Relaxed structures from a DFT study of In on Ga's site at the threading screw (c-type) dislocation in GaN (P63mc)

They can include metastable forms and reference structures, such as a clean host or a free molecule. Learned potentials proposed many of the starting structures, and made any amorphous part.

The defect in the dipole's cell (Ga335InN336), relaxed in r2SCAN:
672
Lattice="17.5781 -19.2567 2.5678 20.6375 19.2567 -2.5087 0 0 10.3674" pbc="T T T"
N 15.381 13.301 -1.391
N 16.968 10.535 -1.338
N 23.312 10.562 -1.305
N 24.894 13.328 -1.293
N 20.139 10.553 -1.243
N 18.546 13.313 -1.189
N 21.72 13.324 -1.162
N 23.29 16.092 -0.992
Ga 13.752 8.699 -0.916
Ga 26.52 8.727 -0.89
N 20.114 16.083 -0.948
Ga 15.348 11.453 -0.799
Ga 15.345 5.95 -0.658
Ga 24.921 5.988 -0.678
Ga 16.942 8.703 -0.683
Ga 23.328 8.728 -0.668
Ga 24.924 11.475 -0.734
Ga 20.135 8.718 -0.598
Ga 18.536 11.46 -0.618
Ga 21.73 11.47 -0.598
Ga 16.934 14.209 -0.572
Ga 18.541 5.965 -0.508
Ga 21.732 5.979 -0.511
Ga 20.126 14.212 -0.46
Ga 23.32 14.221 -0.511
N 4.25 3.236 -0.252
Ga 16.953 3.215 -0.325
Ga 20.143 3.227 -0.275
Ga 23.323 3.246 -0.341
Ga 18.515 16.955 -0.24
Ga 21.702 16.963 -0.226
Ga 12.196 0.465 0.021
Ga 15.384 0.469 -0.007
Ga 18.567 0.473 0.007
Ga 21.738 0.486 0.018
Ga 24.88 0.52 -0.003
N 32.807 3.207 0.001
N 7.496 3.229 0.057
N 9.262 0.388 0.234
Ga 2.632 2.285 0.23
Ga 23.388 -2.257 0.388
Ga 5.829 2.283 0.352
Ga 34.455 2.255 0.382
N 28.253 -3.168 0.489
Ga 13.822 -2.278 0.483
N 9.053 5.95 0.502
N 31.227 5.961 0.472
Ga 26.567 -2.234 0.622
Ga 31.252 2.234 0.643
N 29.58 3.204 0.641
N 10.622 8.705 0.695
N 29.654 8.728 0.732
Ga 24.986 -5.012 0.786
N 8.946 -3.146 0.774
N 10.739 3.214 0.808
Ga 32.867 5.011 0.847
N 7.427 -5.926 0.917
Ga 12.239 -5.021 0.906
Ga 10.631 -2.242 0.936
Ga 9.051 2.384 0.871
Ga 7.396 5.03 0.872
N 28.064 5.962 0.927
N 12.223 5.945 0.972
N 13.794 8.698 1.039
Ga 10.644 -7.771 1.139
Ga 26.575 -7.78 1.082
N 31.379 -3.166 1.148
Ga 8.988 7.779 1.149
N 26.485 8.73 1.066
Ga 28.154 -4.997 1.189
N 15.393 11.441 1.154
N 24.898 11.495 1.221
N 5.812 -3.166 1.313
N 26.495 3.175 1.34
Ga 29.711 5.015 1.309
N 15.372 5.921 1.299
N 24.902 5.956 1.277
N 16.965 8.688 1.271
N 23.313 8.721 1.286
N 18.554 11.465 1.335
Ga 29.743 -7.789 1.447
Ga 9.06 -4.985 1.36
N 13.8 3.138 1.439
Ga 10.584 5.024 1.39
N 18.552 5.934 1.447
N 21.729 5.949 1.443
N 20.138 8.707 1.356
N 21.725 11.48 1.356
N 16.977 14.225 1.382
N 23.308 14.251 1.444
Ga 7.474 -7.771 1.496
N 34.517 -3.17 1.519
Ga 29.736 -2.203 1.538
Ga 12.165 7.787 1.537
Ga 28.114 7.8 1.542
N 20.138 14.236 1.493
N 16.972 3.167 1.632
N 23.332 3.185 1.616
Ga 13.759 10.536 1.647
Ga 31.328 -5.035 1.685
N 7.162 -0.374 1.661
N 28.247 0.359 1.723
N 20.153 3.18 1.681
Ga 26.521 10.564 1.713
N 18.546 16.992 1.713
N 21.712 16.999 1.729
Ga 5.874 -5.032 1.782
N 4.163 -0.393 1.804
Ga 28.126 2.295 1.84
Ga 26.529 5.056 1.814
Ga 15.348 7.783 1.84
Ga 24.93 7.81 1.846
Ga 15.37 13.255 1.841
Ga 7.395 -2.255 1.886
N 1.021 -0.411 1.853
N 32.871 -0.377 1.87
N 36.063 -0.413 1.922
N 15.413 0.396 1.949
Ga 13.752 5.028 1.868
Ga 16.952 10.527 1.892
Ga 23.333 10.559 1.925
Ga 24.927 13.317 1.934
N 12.249 0.292 1.976
N 18.589 0.42 1.963
N 21.775 0.427 1.975
N 24.979 0.417 1.96
Ga 18.545 7.791 1.997
Ga 21.738 7.805 2.001
Ga 20.14 10.547 1.987
Ga 18.542 13.287 2.04
N 29.536 -0.283 2.054
Ga 12.229 2.221 2.054
Ga 16.95 5.042 2.098
Ga 23.337 5.061 2.084
Ga 21.733 13.301 2.068
N 18.609 -16.027 2.249
Ga 4.247 -2.282 2.186
Ga 32.9 -2.295 2.153
N 2.619 2.348 2.186
Ga 20.145 5.052 2.163
Ga 23.321 16.056 2.235
N 15.393 -16.036 2.304
N 17.016 -2.335 2.28
N 20.21 -2.324 2.265
N 23.418 -2.317 2.347
Ga 8.804 0.342 2.307
Ga 15.38 2.289 2.318
Ga 24.94 2.317 2.285
N 34.439 2.336 2.342
N 5.808 2.375 2.301
Ga 20.126 16.04 2.28
N 13.833 -2.358 2.434
Ga 18.563 2.302 2.398
Ga 21.751 2.311 2.398
N 16.997 -13.299 2.5
N 20.214 -13.292 2.508
N 18.614 -5.069 2.484
N 21.819 -5.057 2.535
N 18.608 -10.563 2.639
N 15.413 -5.076 2.583
N 26.651 -2.336 2.601
Ga 2.599 0.458 2.588
Ga 5.717 0.47 2.582
N 31.229 2.419 2.634
N 13.785 -13.297 2.652
N 23.427 -13.291 2.69
N 15.397 -10.558 2.678
N 21.82 -10.548 2.679
N 16.999 -7.808 2.664
N 20.225 -7.8 2.651
N 25.015 -5.046 2.742
Ga 17.005 -0.451 2.701
Ga 20.183 -0.442 2.705
Ga 23.373 -0.427 2.734
Ga 34.477 0.436 2.689
Ga 37.653 0.449 2.666
Ga 31.361 0.541 2.69
Ga 17.014 -16.978 2.8
N 13.802 -7.815 2.791
N 23.424 -7.797 2.754
Ga 13.844 -0.456 2.753
Ga 26.58 -0.423 2.758
N 8.966 2.268 2.827
N 7.426 5.058 2.825
N 32.844 5.073 2.803
N 25.019 -10.55 2.916
N 12.196 -10.542 2.907
N 12.229 -5.09 2.858
N 10.677 -2.421 2.896
N 26.609 -7.796 3.037
Ga 18.616 -3.198 2.98
Ga 21.808 -3.183 3.017
Ga 4.205 3.206 2.974
Ga 15.412 -14.236 3.123
Ga 18.606 -14.226 3.059
Ga 21.797 -14.226 3.145
N 10.604 -7.772 3.095
N 28.206 -5.06 3.148
Ga 15.441 -3.206 3.067
Ga 10.716 -0.535 3.106
N 9.036 7.766 3.107
Ga 17.004 -11.484 3.238
Ga 20.213 -11.476 3.241
Ga 17.024 -5.949 3.208
Ga 20.214 -5.938 3.187
Ga 25.006 -3.163 3.193
Ga 32.871 3.193 3.223
Ga 15.414 -8.727 3.341
Ga 18.614 -8.714 3.267
Ga 21.814 -8.711 3.323
Ga 23.396 -5.939 3.313
N 9.007 -4.992 3.321
Ga 7.379 3.177 3.27
N 29.63 5.031 3.27
Ga 13.823 -11.476 3.385
Ga 23.388 -11.469 3.402
N 29.789 -7.798 3.403
Ga 13.849 -5.974 3.382
Ga 12.3 -3.24 3.363
N 10.629 4.971 3.352
Ga 24.983 -8.71 3.537
N 7.43 -7.756 3.453
N 29.934 -2.483 3.481
N 12.207 7.753 3.495
N 28.066 7.794 3.499
Ga 12.232 -8.708 3.566
Ga 26.562 -5.949 3.608
N 31.418 -5.088 3.634
N 13.794 10.529 3.603
Ga 10.647 -11.472 3.678
Ga 10.652 -5.935 3.723
N 5.843 -4.982 3.74
Ga 28.196 -3.232 3.713
Ga 8.982 5.925 3.726
Ga 31.287 5.941 3.697
N 26.485 10.563 3.669
N 7.428 -2.174 3.845
N 27.954 2.253 3.795
N 13.797 4.987 3.826
N 26.46 5.043 3.769
N 15.379 7.764 3.795
N 24.894 7.803 3.8
N 16.968 10.535 3.845
N 15.381 13.301 3.793
Ga 9.059 -8.697 3.898
Ga 28.155 -8.713 3.869
Ga 29.627 3.21 3.878
N 18.554 7.78 3.95
Ga 10.576 8.7 3.923
N 20.139 10.553 3.94
N 23.312 10.563 3.879
N 24.894 13.328 3.89
Ga 29.751 -5.968 4.035
Ga 9.078 -3.167 3.978
N 12.243 2.179 3.999
Ga 10.566 3.139 4
N 23.304 5.041 4.037
N 21.725 7.796 3.953
Ga 29.7 8.718 3.96
N 18.546 13.314 3.995
N 21.721 13.324 4.022
Ga 7.476 -5.932 4.144
N 32.986 -2.268 4.101
N 4.253 -2.235 4.142
Ga 29.726 -0.704 4.128
N 16.967 5.013 4.052
N 20.14 5.029 4.116
N 24.872 2.286 4.235
Ga 12.155 5.932 4.199
Ga 28.106 5.971 4.156
N 20.114 16.084 4.236
N 23.291 16.092 4.192
N 15.383 2.249 4.272
Ga 13.752 8.699 4.267
Ga 26.52 8.728 4.294
Ga 31.392 -3.307 4.4
N 18.559 2.267 4.352
N 21.727 2.278 4.351
Ga 15.348 11.453 4.384
Ga 5.895 -3.178 4.538
N 2.643 0.496 4.54
N 5.849 0.529 4.514
Ga 15.345 5.95 4.526
Ga 24.921 5.988 4.506
Ga 16.942 8.703 4.501
Ga 23.328 8.728 4.516
Ga 24.924 11.476 4.45
N 31.306 0.408 4.645
N 34.49 0.475 4.642
N 37.67 0.486 4.62
Ga 26.504 3.256 4.567
Ga 20.135 8.718 4.586
Ga 18.536 11.46 4.565
Ga 21.73 11.47 4.586
Ga 16.934 14.209 4.612
Ga 34.522 -3.231 4.746
N 13.775 -0.504 4.709
N 16.977 -0.487 4.656
N 20.159 -0.478 4.659
N 23.316 -0.473 4.687
N 26.401 -0.476 4.717
Ga 13.743 3.201 4.661
Ga 18.541 5.965 4.676
Ga 21.732 5.98 4.672
Ga 20.126 14.212 4.724
Ga 23.32 14.221 4.673
N 17.003 -16.921 4.757
Ga 23.323 3.246 4.842
N 18.601 -3.222 4.936
Ga 7.507 -0.407 4.9
Ga 28.01 0.511 4.926
N 4.254 3.226 4.931
Ga 16.953 3.215 4.858
Ga 20.143 3.227 4.908
Ga 18.515 16.955 4.944
N 18.604 -14.179 5.013
N 15.39 -3.225 5.023
N 21.812 -3.213 4.973
Ga 4.257 -0.453 5.038
Ga 21.702 16.964 4.958
N 15.398 -14.19 5.077
N 21.807 -14.174 5.098
N 20.219 -5.944 5.135
Ga 1.055 -0.464 5.081
Ga 32.889 -0.509 5.082
Ga 36.083 -0.479 5.147
N 10.464 -0.406 5.087
N 16.991 -11.457 5.184
N 20.225 -11.451 5.187
N 18.611 -8.704 5.238
N 17.003 -5.949 5.155
N 25.023 -3.213 5.154
Ga 12.196 0.465 5.204
Ga 15.384 0.47 5.177
Ga 18.568 0.473 5.19
Ga 21.738 0.487 5.201
Ga 24.881 0.52 5.18
N 7.497 3.227 5.241
N 32.806 3.205 5.185
N 13.799 -11.449 5.341
N 15.385 -8.715 5.287
N 21.837 -8.711 5.27
N 13.794 -5.963 5.339
N 23.426 -5.96 5.27
N 12.165 -3.205 5.326
N 23.417 -11.451 5.357
N 9.263 0.387 5.417
Ga 2.634 2.282 5.413
Ga 15.412 -16.069 5.53
Ga 18.601 -16.056 5.477
N 12.19 -8.705 5.522
N 25.028 -8.717 5.493
Ga 17.007 -2.28 5.508
Ga 20.197 -2.274 5.491
Ga 5.833 2.278 5.535
N 10.603 -11.467 5.635
N 26.626 -5.955 5.567
Ga 23.389 -2.256 5.57
Ga 34.452 2.25 5.566
Ga 17.005 -13.316 5.731
Ga 20.2 -13.308 5.739
N 10.588 -5.936 5.683
Ga 18.612 -5.029 5.72
N 28.253 -3.168 5.673
Ga 13.821 -2.277 5.665
N 9.055 5.949 5.685
N 31.225 5.96 5.655
Ga 18.607 -10.578 5.807
N 28.205 -8.727 5.826
Ga 16.989 -7.777 5.832
Ga 20.235 -7.771 5.818
Ga 15.418 -5.028 5.816
Ga 21.808 -5.017 5.766
Ga 26.567 -2.234 5.806
Ga 31.251 2.233 5.827
N 29.579 3.204 5.824
Ga 13.828 -13.308 5.877
Ga 23.38 -13.305 5.916
Ga 15.418 -10.552 5.914
Ga 21.799 -10.545 5.914
N 9.015 -8.702 5.854
N 10.623 8.705 5.879
N 29.653 8.728 5.916
Ga 13.821 -7.793 6.024
Ga 23.404 -7.784 5.985
N 29.795 -5.953 5.992
Ga 24.986 -5.013 5.97
N 8.946 -3.146 5.957
N 10.74 3.214 5.991
Ga 32.865 5.01 6.031
Ga 24.984 -10.553 6.143
Ga 12.233 -10.548 6.133
N 7.428 -5.926 6.1
Ga 12.239 -5.022 6.09
Ga 10.631 -2.243 6.12
Ga 9.052 2.383 6.055
Ga 7.398 5.029 6.055
N 28.064 5.962 6.111
N 12.223 5.945 6.155
N 13.795 8.698 6.223
N 26.484 8.73 6.249
Ga 10.643 -7.771 6.322
Ga 26.576 -7.781 6.265
N 31.379 -3.166 6.332
Ga 8.99 7.778 6.333
N 15.394 11.442 6.337
Ga 28.155 -4.998 6.373
N 24.897 11.496 6.405
Ga 9.06 -4.985 6.544
N 5.812 -3.165 6.497
N 26.495 3.176 6.523
Ga 29.71 5.015 6.493
N 15.373 5.922 6.483
N 24.902 5.956 6.461
N 16.965 8.688 6.455
N 20.138 8.708 6.54
N 23.313 8.721 6.47
N 18.554 11.465 6.519
N 21.725 11.48 6.539
Ga 29.743 -7.789 6.63
N 13.8 3.139 6.622
Ga 10.584 5.024 6.574
N 18.552 5.934 6.63
N 21.729 5.949 6.627
N 16.977 14.226 6.566
N 23.307 14.252 6.628
Ga 7.474 -7.772 6.679
N 34.517 -3.17 6.703
Ga 29.736 -2.202 6.722
Ga 12.166 7.787 6.72
Ga 28.113 7.8 6.726
N 20.138 14.237 6.677
N 7.161 -0.373 6.845
N 16.972 3.168 6.815
N 23.332 3.186 6.799
Ga 13.76 10.536 6.831
Ga 31.328 -5.035 6.869
N 28.248 0.36 6.907
N 20.153 3.181 6.864
Ga 26.519 10.564 6.897
N 18.547 16.993 6.897
N 21.712 17.001 6.912
Ga 5.874 -5.032 6.966
N 1.021 -0.41 7.036
N 4.163 -0.392 6.988
Ga 28.126 2.296 7.024
Ga 26.529 5.057 6.998
Ga 15.348 7.783 7.023
Ga 24.929 7.811 7.03
Ga 15.371 13.256 7.025
Ga 7.395 -2.254 7.071
N 32.872 -0.376 7.054
N 36.063 -0.413 7.106
N 15.412 0.398 7.133
N 18.589 0.422 7.146
N 24.981 0.421 7.143
Ga 13.752 5.029 7.052
Ga 16.952 10.527 7.076
Ga 23.332 10.56 7.109
Ga 24.927 13.317 7.118
N 29.536 -0.282 7.238
N 12.246 0.297 7.158
N 21.776 0.429 7.159
Ga 12.228 2.224 7.237
Ga 18.545 7.791 7.181
Ga 21.737 7.806 7.184
Ga 20.14 10.547 7.171
Ga 18.542 13.287 7.224
Ga 32.901 -2.294 7.337
Ga 16.95 5.043 7.282
Ga 20.145 5.053 7.347
Ga 23.337 5.062 7.268
Ga 21.732 13.302 7.251
N 18.609 -16.035 7.432
Ga 4.247 -2.281 7.37
N 20.211 -2.32 7.448
N 2.619 2.35 7.37
Ga 23.32 16.056 7.419
N 15.389 -16.046 7.486
N 17.015 -2.331 7.463
N 23.424 -2.308 7.529
Ga 8.803 0.343 7.492
Ga 15.38 2.291 7.502
Ga 24.941 2.319 7.468
N 34.44 2.338 7.526
N 5.807 2.377 7.485
Ga 20.127 16.041 7.464
N 13.827 -2.348 7.616
Ga 18.563 2.303 7.582
Ga 21.751 2.313 7.582
N 16.985 -13.326 7.684
N 20.226 -13.32 7.692
N 18.607 -10.704 7.739
N 18.614 -5.069 7.675
N 21.838 -5.031 7.719
N 13.783 -13.3 7.835
N 16.873 -7.739 7.765
N 20.352 -7.729 7.75
N 15.394 -5.05 7.768
N 26.654 -2.333 7.785
Ga 2.599 0.46 7.772
Ga 5.716 0.472 7.767
Ga 37.653 0.45 7.85
N 31.229 2.42 7.818
N 23.429 -13.293 7.874
N 15.4 -10.557 7.871
N 21.817 -10.546 7.872
N 23.454 -7.793 7.94
N 25.023 -5.042 7.926
Ga 13.841 -0.449 7.937
Ga 17.005 -0.448 7.885
Ga 20.183 -0.44 7.889
Ga 23.376 -0.421 7.918
Ga 26.581 -0.421 7.941
Ga 34.478 0.437 7.873
Ga 31.362 0.542 7.874
Ga 17.012 -16.981 7.983
N 13.774 -7.812 7.977
N 12.221 -5.085 8.042
N 8.966 2.27 8.011
N 7.425 5.059 8.009
N 32.844 5.074 7.987
N 25.022 -10.551 8.1
N 12.193 -10.542 8.091
N 10.674 -2.418 8.08
Ga 18.606 -14.235 8.24
N 26.62 -7.794 8.221
Ga 18.616 -3.194 8.163
Ga 21.815 -3.167 8.203
Ga 4.204 3.208 8.159
Ga 15.404 -14.25 8.308
Ga 21.805 -14.24 8.33
N 10.594 -7.771 8.279
N 28.209 -5.059 8.332
Ga 15.433 -3.19 8.252
Ga 10.715 -0.532 8.29
N 9.035 7.767 8.291
Ga 16.999 -11.516 8.418
Ga 20.218 -11.509 8.421
In 18.617 -8.712 8.433
Ga 16.998 -5.926 8.387
Ga 20.239 -5.914 8.366
Ga 25.009 -3.159 8.376
Ga 32.871 3.194 8.406
Ga 15.385 -8.715 8.525
Ga 21.844 -8.698 8.507
Ga 23.405 -5.933 8.495
N 9.004 -4.99 8.505
Ga 12.297 -3.236 8.546
Ga 7.379 3.178 8.454
N 10.629 4.972 8.536
N 29.63 5.031 8.454
Ga 13.82 -11.478 8.568
Ga 23.391 -11.471 8.584
N 7.427 -7.755 8.636
N 29.793 -7.797 8.587
Ga 13.841 -5.969 8.564
Ga 24.998 -8.711 8.723
N 29.936 -2.481 8.665
N 12.207 7.753 8.678
N 28.066 7.794 8.683
Ga 12.217 -8.708 8.752
Ga 26.566 -5.948 8.792
N 31.42 -5.087 8.817
N 13.794 10.529 8.787
Ga 10.645 -11.473 8.861
Ga 10.648 -5.933 8.907
N 5.841 -4.981 8.924
Ga 28.197 -3.231 8.897
Ga 8.981 5.926 8.91
Ga 31.287 5.942 8.881
N 26.485 10.563 8.853
N 7.426 -2.172 9.03
N 27.954 2.253 8.979
N 13.797 4.987 9.01
N 26.46 5.043 8.952
N 15.378 7.764 8.979
N 24.894 7.803 8.984
Ga 9.054 -8.697 9.082
Ga 28.16 -8.713 9.054
Ga 29.627 3.21 9.062
N 18.554 7.78 9.134
N 21.725 7.796 9.137
Ga 10.575 8.7 9.106
Ga 29.7 8.718 9.143
Ga 29.753 -5.968 9.219
Ga 9.076 -3.165 9.162
N 12.243 2.179 9.183
Ga 10.566 3.139 9.185
N 16.967 5.013 9.236
N 23.304 5.041 9.221
Ga 7.474 -5.931 9.328
N 32.987 -2.267 9.285
N 4.253 -2.234 9.325
Ga 29.727 -0.703 9.313
N 20.14 5.029 9.3
Ga 28.106 5.971 9.34
N 24.872 2.286 9.419
Ga 12.155 5.933 9.383
N 15.383 2.249 9.455
N 18.559 2.267 9.536
N 21.727 2.278 9.535
Ga 31.393 -3.306 9.583
Ga 5.894 -3.177 9.722
N 2.643 0.499 9.724
N 5.847 0.533 9.699
N 16.977 -0.488 9.84
N 20.159 -0.479 9.843
N 31.307 0.409 9.829
N 34.492 0.478 9.827
N 37.67 0.489 9.804
Ga 13.743 3.201 9.845
Ga 26.504 3.256 9.751
N 17.003 -16.92 9.941
Ga 34.522 -3.23 9.929
N 13.775 -0.504 9.893
N 23.316 -0.473 9.871
N 26.401 -0.475 9.901
N 18.601 -3.224 10.119
Ga 7.505 -0.405 10.084
Ga 28.01 0.511 10.11
N 18.604 -14.178 10.195
N 15.391 -3.225 10.209
N 21.81 -3.213 10.16
Ga 4.256 -0.451 10.222
N 15.399 -14.187 10.263
N 21.806 -14.171 10.284
N 17.002 -5.965 10.345
N 20.218 -5.961 10.325
N 25.022 -3.212 10.338
Ga 1.055 -0.463 10.265
Ga 32.89 -0.507 10.266
Ga 36.083 -0.477 10.331
N 10.464 -0.404 10.271
N 17.007 -11.447 10.376
N 20.208 -11.441 10.378
N 13.8 -11.447 10.522
N 23.415 -11.449 10.538
N 15.4 -8.703 10.481
N 18.611 -8.701 10.55
N 21.822 -8.699 10.464
N 13.792 -5.961 10.521
N 23.427 -5.958 10.452
N 12.165 -3.203 10.51
Ga 15.413 -16.067 10.715
Ga 18.6 -16.054 10.661
N 12.191 -8.704 10.708
N 25.026 -8.716 10.679
Ga 17.008 -2.281 10.693
Ga 20.196 -2.275 10.676
N 10.604 -11.466 10.819
N 26.626 -5.954 10.751
Ga 17.008 -13.311 10.914
Ga 20.196 -13.303 10.922
N 10.588 -5.935 10.867
Ga 18.612 -5.034 10.898
Ga 21.805 -5.021 10.948
N 9.015 -8.701 11.039
N 28.204 -8.726 11.011
Ga 15.42 -5.032 10.997
Ga 13.828 -13.306 11.062
Ga 23.38 -13.303 11.1
Ga 18.607 -10.564 11.058
Ga 15.42 -10.55 11.092
Ga 21.796 -10.543 11.092
Ga 17 -7.781 11.083
Ga 20.224 -7.776 11.071
Ga 13.822 -7.79 11.206
Ga 23.402 -7.781 11.167
N 29.795 -5.953 11.176
Ga 24.983 -10.553 11.327
Ga 12.234 -10.548 11.318
